Relaxed structures: P63/mmc Ti3Al(10-10) on I4/mmm SrGa4(101)

2 cells of Ti3Al(10-10) on 2 of SrGa4(101), with [0001] along [010]; the film is strained by +0.3% and −4.7% in the plane and +2.0% along its normal. The learned potential PET-MAD placed the film on the substrate, for up to three pairs of terminations. DFT then relaxed up to 6 Å on each side of the interface, with the rest of the substrate held and the rest of the film rigid, and the same atoms of each slab alone.

The interface (12 Al, 24 Ga, 6 Sr and 36 Ti atoms), relaxed in r2SCAN+rVV10:
78
Lattice="4.4052 0 0 0 11.5182 0 0 0 40.32" pbc="T T F"
Sr 2.199 0.564 7.411
Sr 4.402 6.323 7.411
Ga 2.2 3.933 7.955
Ga 4.403 9.692 7.955
Ga 4.404 2.725 8.637
Ga 2.201 8.484 8.637
Ga 4.403 0.328 9.708
Ga 2.2 6.087 9.708
Ga 4.401 4.756 10.259
Ga 2.198 10.515 10.259
Sr 2.2 2.369 11.252
Sr 4.403 8.128 11.252
Ga 2.202 5.69 12.297
Ga 4.404 11.45 12.297
Ga 0 4.386 12.833
Ga 2.203 10.145 12.833
Ga 2.204 7.854 13.813
Ga 0 2.072 13.86
Ga 2.203 0.806 14.277
Ga 0.001 6.586 14.308
Sr 2.203 4.168 15.289
Sr 0.003 9.906 15.341
Ga 2.207 7.805 16.405
Ga 0.004 1.717 16.635
Ga 2.208 0.234 16.758
Ga 0.005 6.419 16.923
Ga 4.403 4.009 17.745
Ga 2.208 9.694 18.087
Ga 2.206 2.264 18.249
Ga 2.209 6.024 18.272
Ti 0.006 11.316 18.931
Ti 0.006 8.349 19.161
Ti 0.006 2.535 19.845
Ti 0.007 5.591 19.792
Ti 2.21 4.08 20.298
Al 2.209 1.016 20.476
Al 2.21 7.105 20.541
Ti 2.211 9.846 20.626
Ti 0.007 0.984 22.011
Ti 0.007 7.087 22.031
Al 0.008 4.059 22.106
Al 0.008 9.801 22.134
Ti 2.21 2.608 22.854
Ti 2.21 5.497 22.876
Ti 2.211 8.417 23.067
Ti 2.211 11.201 23.063
Ti 0.008 2.621 24.664
Ti 0.008 5.47 24.665
Ti 0.008 8.38 24.664
Ti 0.008 11.229 24.665
Al 2.212 4.045 25.502
Al 2.212 9.804 25.502
Ti 2.211 1.165 25.572
Ti 2.211 6.924 25.572
Ti 0.008 4.044 27.133
Ti 0.008 9.803 27.133
Al 0.009 1.166 27.202
Al 0.009 6.925 27.202
Ti 2.21 2.593 28.042
Ti 2.212 5.497 28.04
Ti 2.21 8.352 28.042
Ti 2.212 11.256 28.04
Ti 0.005 2.594 29.736
Ti 0.007 5.495 29.733
Ti 0.005 8.353 29.736
Ti 0.007 11.255 29.733
Al 2.208 1.166 30.54
Al 2.208 6.925 30.54
Ti 2.209 4.045 30.637
Ti 2.209 9.804 30.637
Ti 0.007 1.164 32.136
Ti 0.007 6.923 32.136
Al 0.005 4.046 32.265
Al 0.005 9.805 32.265
Ti 2.208 2.558 32.988
Ti 2.206 5.529 32.996
Ti 2.208 8.318 32.988
Ti 2.206 11.288 32.996

The strained slab of P63/mmc Ti3Al(10-10) alone (12 Al and 36 Ti atoms), relaxed in r2SCAN+rVV10:
48
Lattice="4.4052 0 0 0 11.5182 0 0 0 26.88" pbc="T T F"
Ti 0.018 2.681 6.781
Ti 0.018 5.407 6.781
Ti 0.018 8.441 6.781
Ti 0.018 11.166 6.781
Al 2.221 1.165 7.454
Al 2.221 6.924 7.454
Ti 2.221 4.044 7.663
Ti 2.221 9.803 7.663
Ti 0.018 1.165 9.105
Ti 0.018 6.924 9.105
Al 0.018 4.044 9.239
Al 0.018 9.803 9.239
Ti 2.221 2.626 10.056
Ti 2.221 5.463 10.056
Ti 2.221 8.385 10.056
Ti 2.221 11.222 10.056
Ti 0.019 2.619 11.751
Ti 0.018 5.469 11.752
Ti 0.019 8.378 11.751
Ti 0.018 11.228 11.752
Al 2.222 4.044 12.589
Al 2.222 9.803 12.589
Ti 2.221 1.164 12.659
Ti 2.221 6.923 12.659
Ti 0.018 4.043 14.22
Ti 0.018 9.802 14.22
Al 0.019 1.165 14.289
Al 0.019 6.924 14.289
Ti 2.22 2.592 15.129
Ti 2.222 5.496 15.127
Ti 2.22 8.351 15.129
Ti 2.222 11.255 15.127
Ti 0.016 2.593 16.823
Ti 0.017 5.494 16.82
Ti 0.016 8.352 16.823
Ti 0.017 11.253 16.82
Al 2.219 1.164 17.627
Al 2.219 6.923 17.627
Ti 2.219 4.044 17.724
Ti 2.219 9.803 17.724
Ti 0.017 1.163 19.223
Ti 0.017 6.922 19.223
Al 0.015 4.045 19.352
Al 0.015 9.804 19.352
Ti 2.218 2.557 20.075
Ti 2.216 5.528 20.083
Ti 2.218 8.316 20.075
Ti 2.216 11.287 20.083

The interface (12 Al, 24 Ga, 6 Sr and 36 Ti atoms), relaxed in r2SCAN+rVV10:
78
Lattice="4.4052 0 0 0 11.5182 0 0 0 40.32" pbc="T T F"
Sr 2.199 0.564 7.273
Sr 4.402 6.323 7.273
Ga 2.2 3.933 7.818
Ga 4.403 9.692 7.818
Ga 4.404 2.725 8.5
Ga 2.201 8.484 8.5
Ga 4.403 0.328 9.571
Ga 2.2 6.087 9.571
Ga 4.401 4.756 10.122
Ga 2.198 10.515 10.122
Sr 2.2 2.369 11.115
Sr 4.403 8.128 11.115
Ga 2.202 5.69 12.16
Ga 4.404 11.45 12.16
Ga 0 4.386 12.696
Ga 2.203 10.145 12.696
Ga 0.001 2.113 13.602
Ga 2.207 7.794 13.781
Ga 2.205 0.829 14.113
Ga 0.001 6.519 14.324
Sr 0.02 9.931 15.142
Sr 2.193 4.225 15.304
Ga 4.393 2.013 16.121
Ga 2.195 7.435 16.474
Ga 2.193 0.655 16.662
Ga 4.383 6.004 17.286
Ga 2.266 9.835 17.546
Ga 4.399 3.592 18.085
Ga 4.398 0.418 18.15
Ga 0.034 8.39 18.179
Ti 2.175 5.865 18.991
Ti 2.191 0.101 19.636
Al 2.194 3.06 19.586
Al 2.197 8.647 19.8
Ti 4.395 10.174 20.372
Ti 4.397 1.669 20.457
Ti 4.395 4.541 20.516
Ti 4.398 7.177 20.533
Ti 2.196 1.603 22.119
Ti 2.196 4.443 22.101
Ti 2.197 10.13 22.145
Ti 2.198 7.215 22.154
Al 4.4 8.708 22.947
Ti 4.401 0.103 23.009
Al 4.4 3.005 22.976
Ti 4.401 5.85 23.109
Ti 2.198 2.968 24.606
Ti 2.198 8.727 24.606
Al 2.199 0.09 24.675
Al 2.199 5.849 24.675
Ti 4.399 1.517 25.516
Ti 4.402 4.421 25.513
Ti 4.399 7.276 25.516
Ti 4.402 10.18 25.513
Ti 2.198 1.514 27.211
Ti 2.198 4.424 27.21
Ti 2.198 7.273 27.211
Ti 2.198 10.183 27.21
Al 4.402 0.089 28.049
Al 4.402 5.848 28.049
Ti 4.4 2.968 28.118
Ti 4.4 8.727 28.118
Ti 2.197 0.091 29.658
Al 2.195 2.97 29.726
Ti 2.197 5.85 29.658
Al 2.195 8.729 29.726
Ti 4.4 1.524 30.582
Ti 4.4 4.415 30.581
Ti 4.4 7.283 30.582
Ti 4.4 10.174 30.581
Ti 2.199 1.538 32.215
Ti 2.199 4.404 32.215
Ti 2.199 7.297 32.215
Ti 2.199 10.164 32.215
Al 4.399 2.972 33.071
Al 4.399 8.731 33.071
Ti 4.401 0.095 33.16
Ti 4.401 5.854 33.16

The strained slab of P63/mmc Ti3Al(10-10) alone (12 Al and 36 Ti atoms), relaxed in r2SCAN+rVV10:
48
Lattice="4.4052 0 0 0 11.5182 0 0 0 26.88" pbc="T T F"
Ti 2.228 0.14 6.611
Ti 2.228 5.899 6.613
Al 2.228 3.021 6.705
Al 2.229 8.78 6.705
Ti 0.026 1.554 7.559
Ti 0.026 4.484 7.557
Ti 0.026 7.314 7.559
Ti 0.026 10.244 7.558
Ti 2.23 1.584 9.25
Ti 2.23 4.46 9.25
Ti 2.23 7.343 9.25
Ti 2.23 10.22 9.25
Al 0.027 3.022 10.034
Al 0.027 8.781 10.034
Ti 0.027 0.143 10.16
Ti 0.027 5.902 10.16
Ti 2.23 3.021 11.692
Ti 2.23 8.78 11.692
Al 2.23 0.143 11.761
Al 2.23 5.902 11.761
Ti 0.026 1.57 12.602
Ti 0.028 4.474 12.599
Ti 0.026 7.329 12.602
Ti 0.028 10.233 12.599
Ti 2.229 1.567 14.297
Ti 2.23 4.477 14.296
Ti 2.229 7.326 14.297
Ti 2.23 10.236 14.296
Al 0.028 0.142 15.135
Al 0.028 5.901 15.135
Ti 0.027 3.021 15.204
Ti 0.027 8.78 15.204
Ti 2.229 0.144 16.744
Ti 2.229 5.903 16.744
Al 2.227 3.023 16.812
Al 2.227 8.782 16.812
Ti 0.027 1.577 17.668
Ti 0.027 4.468 17.668
Ti 0.027 7.336 17.668
Ti 0.027 10.227 17.668
Ti 2.231 1.591 19.301
Ti 2.231 4.457 19.301
Ti 2.231 7.35 19.301
Ti 2.231 10.217 19.301
Ti 0.027 0.147 20.247
Al 0.025 3.025 20.157
Ti 0.027 5.907 20.247
Al 0.025 8.784 20.157

The interface (12 Al, 24 Ga, 6 Sr and 36 Ti atoms), relaxed in r2SCAN+rVV10:
78
Lattice="4.4052 0 0 0 11.5182 0 0 0 40.32" pbc="T T F"
Ga 0.009 0.032 7.056
Ga 2.211 5.791 7.056
Ga 0.012 4.669 7.283
Ga 2.214 10.428 7.283
Sr 2.211 2.312 8.352
Sr 0.008 8.071 8.352
Ga 2.196 5.686 9.623
Ga 4.398 11.445 9.623
Ga 4.398 4.346 9.974
Ga 2.196 10.105 9.974
Ga 0.006 2.073 11.04
Ga 2.208 7.832 11.04
Ga 2.205 0.726 11.537
Ga 0.003 6.485 11.537
Sr 2.203 4.074 12.586
Sr 0 9.833 12.586
Ga 2.201 7.37 13.581
Ga 4.4 1.659 13.661
Ga 2.195 0.322 14.124
Ga 4.404 6.094 14.118
Ga 2.205 9.515 15.002
Ga 0.005 3.789 15.235
Ga 2.207 2.508 15.517
Ga 0.003 8.25 15.721
Sr 2.205 5.757 16.507
Sr 0.003 0.081 16.969
Ga 2.206 9.117 17.466
Ga 2.208 2.504 17.98
Ga 0.004 4.303 18.401
Ga 0.004 7.919 18.452
Ti 2.208 6.826 19.878
Ti 2.208 0.9 20.049
Ti 2.208 9.533 19.971
Ti 2.208 3.933 20.057
Ti 0.005 2.427 20.673
Al 0.005 11.024 20.741
Al 0.005 5.365 20.821
Ti 0.005 8.171 21.035
Al 2.208 2.414 22.409
Ti 2.208 5.393 22.381
Ti 2.208 10.992 22.362
Al 2.208 8.179 22.521
Ti 0.005 1.01 23.248
Ti 0.005 3.833 23.243
Ti 0.005 6.761 23.39
Ti 0.005 9.603 23.355
Ti 2.208 1.01 25.004
Ti 2.208 3.859 25.004
Ti 2.208 6.769 25.004
Ti 2.208 9.618 25.004
Al 0.007 2.434 25.842
Al 0.007 8.194 25.842
Ti 0.005 5.314 25.911
Ti 0.005 11.073 25.911
Ti 2.208 2.434 27.472
Al 2.209 5.315 27.541
Ti 2.208 8.193 27.472
Al 2.209 11.074 27.541
Ti 0.004 0.982 28.382
Ti 0.007 3.887 28.379
Ti 0.004 6.741 28.382
Ti 0.007 9.646 28.379
Ti 2.205 0.984 30.075
Ti 2.207 3.885 30.073
Ti 2.205 6.743 30.075
Ti 2.207 9.644 30.073
Al 0.003 5.314 30.88
Al 0.003 11.073 30.88
Ti 0.004 2.434 30.976
Ti 0.004 8.194 30.976
Ti 2.207 5.313 32.475
Ti 2.207 11.072 32.475
Al 2.205 2.435 32.604
Al 2.205 8.194 32.604
Ti 0.002 0.948 33.327
Ti 0.001 3.919 33.336
Ti 0.002 6.707 33.327
Ti 0.001 9.678 33.336
